Relaxed structures: P-43m Cu3NbS4(100) on F-43m GaAs(100)

2 cells of Cu3NbS4(100) on 4 of GaAs(100), with [01-1] along [01-1]; the film is strained by +3.7% and +3.7% in the plane and −1.1% along its normal. The learned potential PET-MAD placed the film on the substrate, for up to three pairs of terminations. DFT then relaxed up to 6 Å on each side of the interface, with the rest of the substrate held and the rest of the film rigid, and the same atoms of each slab alone.

The interface (32 As, 24 Cu, 32 Ga, 8 Nb and 32 S atoms), relaxed in r2SCAN+rVV10:
128
Lattice="0 7.9899 0 -7.9899 0 0 0 0 56" pbc="T T F"
Ga 0.001 -0.001 6.862
Ga -3.994 3.994 6.862
As -3.998 1.708 6.957
As -0.006 2.286 6.957
As -0.003 5.703 6.957
As -4.001 6.281 6.957
Ga -5.996 1.995 8.464
Ga -2.002 1.996 8.463
Ga -5.997 5.991 8.463
Ga -2.001 5.99 8.464
As -5.991 3.991 9.911
As -2 3.992 9.912
As -5.995 7.987 9.912
As -1.996 7.986 9.911
Ga -3.995 0 11.319
Ga 0 0 11.319
Ga -3.995 3.995 11.319
Ga 0 3.995 11.319
As -3.995 1.998 12.732
As 0 1.998 12.732
As -3.995 5.992 12.732
As 0 5.992 12.732
Ga -5.992 1.998 14.144
Ga -1.998 1.998 14.144
Ga -5.992 5.992 14.144
Ga -1.998 5.992 14.144
As -5.992 0 15.557
As -1.998 0 15.557
As -5.992 3.995 15.557
As -1.998 3.995 15.557
Ga -3.995 0 16.969
Ga 0 0 16.969
Ga -3.995 3.995 16.969
Ga 0 3.995 16.969
As -3.995 1.998 18.382
As 0 1.998 18.382
As -3.995 5.992 18.382
As 0 5.992 18.382
Ga -5.992 1.998 19.794
Ga -1.998 1.998 19.794
Ga -5.992 5.992 19.794
Ga -1.998 5.992 19.794
As -5.992 0 21.206
As -1.998 0 21.206
As -5.992 3.995 21.206
As -1.998 3.995 21.206
Ga -3.995 0.001 22.616
Ga 0 0.001 22.616
Ga -3.995 3.996 22.638
Ga 0 3.995 22.618
As -7.988 1.998 24.021
As -3.996 1.983 24.042
As -3.995 6.008 24.041
As -0.004 5.994 24.02
Ga -1.985 1.929 25.45
Ga -6.008 6.063 25.448
Ga -6.005 1.933 25.462
Ga -1.987 6.06 25.462
As -5.835 4.007 26.813
As -2.155 3.987 26.813
As -1.686 0.007 26.992
As -6.309 7.985 26.99
Ga -3.998 0 27.474
Ga 0 3.997 27.769
Cu -3.994 4.003 28.246
S -3.929 1.989 29.494
S -0.051 2.075 29.48
S -7.95 5.922 29.479
S -4.076 6.012 29.495
Nb -5.988 2.02 30.571
Nb -2.015 5.979 30.57
Cu -0.005 0.003 30.689
Cu -4 0.007 30.805
Cu -4.002 4 30.84
Cu -0.007 3.999 30.805
S -6.03 0.132 31.933
S -1.971 7.868 31.932
S -5.991 3.865 32
S -2.013 4.135 32
Cu -6.009 1.981 33.301
Cu -1.995 6.02 33.3
S -7.909 2.008 34.704
S -4.088 1.999 34.702
S -3.914 6.003 34.704
S -0.093 5.994 34.702
Cu -3.999 0.006 36.01
Cu -0.003 0.005 36.002
Nb -5.997 2.004 36.005
Cu -3.998 4 36.002
Cu -0.004 4.001 36.01
Nb -2.002 5.999 36.005
S -5.999 0.096 37.311
S -5.993 3.913 37.311
S -2.004 4.091 37.311
S -1.998 7.908 37.311
Cu -5.999 2.005 38.699
Cu -2.004 6 38.699
S -7.909 2.008 40.09
S -4.088 1.999 40.088
S -3.914 6.003 40.09
S -0.093 5.994 40.088
Cu -3.999 0.006 41.397
Cu -0.003 0.005 41.388
Nb -5.997 2.004 41.392
Cu -3.998 4 41.388
Cu -0.004 4.001 41.397
Nb -2.002 5.999 41.392
S -5.999 0.096 42.697
S -5.993 3.913 42.697
S -2.004 4.091 42.697
S -1.998 7.908 42.697
Cu -5.997 2.005 44.05
Cu -2.001 5.998 44.128
S -7.895 2.006 45.418
S -4.093 2.002 45.414
S -3.879 5.997 45.523
S -0.118 5.996 45.521
Cu -3.94 0.049 46.733
Cu -0.059 0.053 46.729
Nb -5.992 2.001 46.711
Cu -3.935 3.953 46.732
Cu -0.055 3.951 46.74
Nb -1.997 5.997 46.896
S -1.999 0.012 48.017
S -1.997 3.995 48.022
S -5.991 0.083 48.054
S -5.992 3.918 48.052
Cu -5.987 2 49.221

The strained slab of P-43m Cu3NbS4(100) alone (24 Cu, 8 Nb and 32 S atoms), relaxed in r2SCAN+rVV10:
64
Lattice="0 7.9899 0 -7.9899 0 0 0 0 33.6" pbc="T T F"
S -7.97 2.002 6.922
S -4.027 1.991 6.905
S -3.984 6.003 6.905
S -0.041 5.996 6.921
Nb -5.992 1.992 8.058
Cu -4.004 3.997 8.095
Cu -0.008 4 8.078
Nb -2.018 6.005 8.057
Cu -4.007 0.002 8.173
Cu -0.011 0.004 8.189
S -6.001 0.101 9.436
S -2.012 7.896 9.435
S -6 3.909 9.465
S -2.009 4.088 9.465
Cu -4.004 4.007 10.705
Cu -6.047 1.973 10.768
Cu -1.967 6.025 10.767
S -7.914 2.01 12.166
S -4.093 2.001 12.164
S -3.919 6.005 12.166
S -0.098 5.996 12.164
Cu -4.003 0.009 13.473
Cu -0.007 0.007 13.464
Nb -6.002 2.007 13.467
Cu -4.002 4.002 13.464
Cu -0.008 4.004 13.473
Nb -2.007 6.001 13.467
S -6.004 0.098 14.773
S -5.998 3.915 14.773
S -2.009 4.093 14.773
S -2.003 7.91 14.773
Cu -6.004 2.007 16.161
Cu -2.009 6.002 16.161
S -7.914 2.01 17.552
S -4.093 2.001 17.55
S -3.919 6.005 17.552
S -0.098 5.996 17.55
Cu -4.003 0.009 18.859
Cu -0.007 0.007 18.851
Nb -6.002 2.007 18.854
Cu -4.002 4.002 18.851
Cu -0.008 4.004 18.859
Nb -2.007 6.001 18.854
S -6.004 0.098 20.159
S -5.998 3.915 20.159
S -2.009 4.093 20.159
S -2.003 7.91 20.159
Cu -6.002 2.007 21.512
Cu -2.006 6 21.59
S -7.9 2.008 22.88
S -4.098 2.005 22.876
S -3.884 5.999 22.985
S -0.123 5.998 22.984
Cu -3.944 0.051 24.195
Cu -0.064 0.055 24.191
Nb -5.997 2.003 24.173
Cu -3.94 3.955 24.194
Cu -0.06 3.953 24.202
Nb -2.002 6 24.358
S -2.004 0.014 25.479
S -5.996 0.085 25.516
S -5.997 3.921 25.514
S -2.002 3.997 25.484
Cu -5.992 2.002 26.683

The interface (32 As, 24 Cu, 32 Ga, 8 Nb and 32 S atoms), relaxed in r2SCAN+rVV10:
128
Lattice="0 7.9899 0 -7.9899 0 0 0 0 60.48" pbc="T T F"
As -3.993 1.977 7.476
As -7.988 5.972 7.476
Ga -5.493 1.994 9.261
Ga -2.501 1.994 9.268
Ga -6.496 5.989 9.268
Ga -1.498 5.989 9.261
As -5.992 3.991 10.589
As -1.999 3.994 10.588
As -5.993 7.989 10.588
As -1.997 7.986 10.589
Ga 0 0.022 12.021
Ga -3.995 4.017 12.021
Ga -0.001 3.974 12.02
Ga -3.996 7.969 12.02
As -3.995 1.998 13.436
As 0 1.998 13.436
As -3.995 5.992 13.436
As 0 5.992 13.436
Ga -5.992 1.998 14.848
Ga -1.998 1.998 14.848
Ga -5.992 5.992 14.848
Ga -1.998 5.992 14.848
As -5.992 0 16.261
As -1.998 0 16.261
As -5.992 3.995 16.261
As -1.998 3.995 16.261
Ga -3.995 0 17.673
Ga 0 0 17.673
Ga -3.995 3.995 17.673
Ga 0 3.995 17.673
As -3.995 1.998 19.086
As 0 1.998 19.086
As -3.995 5.992 19.086
As 0 5.992 19.086
Ga -5.992 1.998 20.498
Ga -1.998 1.998 20.498
Ga -5.992 5.992 20.498
Ga -1.998 5.992 20.498
As -5.992 0 21.91
As -1.998 0 21.91
As -5.992 3.995 21.91
As -1.998 3.995 21.91
Ga -3.995 0 23.323
Ga 0 0 23.323
Ga -3.995 3.995 23.323
Ga 0 3.995 23.323
As -3.982 1.998 24.733
As -7.96 5.993 24.737
As -0.035 1.998 24.752
As -4.016 5.993 24.75
Ga -5.989 1.999 26.109
Ga -1.98 5.994 26.112
Ga -2.034 1.999 26.219
Ga -6.006 5.994 26.221
As -5.915 0.056 27.595
As -5.915 3.942 27.595
As -1.957 4.055 27.607
As -1.955 7.934 27.606
Ga -7.913 0.468 28.916
Ga -7.914 3.528 28.914
Ga -3.938 4.508 28.977
Ga -3.937 7.481 28.975
As -0.503 1.999 30.624
As -4.679 5.996 30.611
Cu -6.551 2.017 31.871
S -1.827 0.033 33.112
S -5.897 0.134 33.076
S -5.898 3.899 33.075
S -1.826 4.003 33.11
Nb -1.827 6.012 34.238
Cu -7.883 0.076 34.422
Cu -3.769 0.059 34.391
Nb -5.808 2.017 34.413
Cu -7.883 3.959 34.421
Cu -3.768 3.976 34.389
S -7.946 6.013 35.623
S -3.719 6.012 35.603
S -7.704 2.018 35.744
S -3.881 2.019 35.688
Cu -1.836 6.014 36.994
Cu -5.777 2.019 37.07
S -5.8 0.108 38.427
S -5.809 3.928 38.429
S -1.805 4.103 38.427
S -1.814 7.923 38.429
Cu -7.801 0.017 39.728
Cu -3.807 0.018 39.736
Nb -5.805 2.016 39.731
Cu -7.802 4.013 39.736
Cu -3.806 4.012 39.728
Nb -1.81 6.011 39.731
S -7.714 2.012 41.036
S -3.897 2.018 41.037
S -7.892 6.013 41.037
S -3.719 6.007 41.036
Cu -5.806 2.018 42.424
Cu -1.811 6.013 42.424
S -5.8 0.108 43.814
S -5.809 3.928 43.815
S -1.805 4.103 43.814
S -1.814 7.923 43.815
Cu -7.801 0.017 45.114
Cu -3.807 0.018 45.122
Nb -5.805 2.016 45.117
Cu -7.802 4.013 45.122
Cu -3.806 4.012 45.114
Nb -1.81 6.011 45.117
S -7.714 2.012 46.422
S -3.897 2.018 46.423
S -7.892 6.013 46.423
S -3.719 6.007 46.422
Cu -1.811 6.011 47.776
Cu -5.804 2.015 47.854
S -1.808 4.107 49.139
S -1.811 7.909 49.143
S -5.802 0.132 49.247
S -5.803 3.893 49.249
Nb -1.807 6.006 50.436
Cu -7.849 0.073 50.455
Cu -3.757 0.07 50.465
Cu -3.759 3.95 50.458
Cu -7.845 3.954 50.459
Nb -5.803 2.011 50.621
S -7.808 2.013 51.742
S -3.801 2.012 51.748
S -7.878 6.005 51.779
S -3.724 6.006 51.777
Cu -1.806 6.001 52.947
